Relaxed crystal structures

Th3AuC (Cmcm), relaxed in r2SCAN:
{"group": "Cmcm", "cell": {"a": 3.806, "b": 12.707, "c": 10.221}, "sites": [["Th", "4c", 0, 0.0561, 0.25], ["Th", "8f", 0, 0.3701, 0.0515], ["Au", "4c", 0, 0.7533, 0.25], ["C", "4a", 0, 0, 0]]}
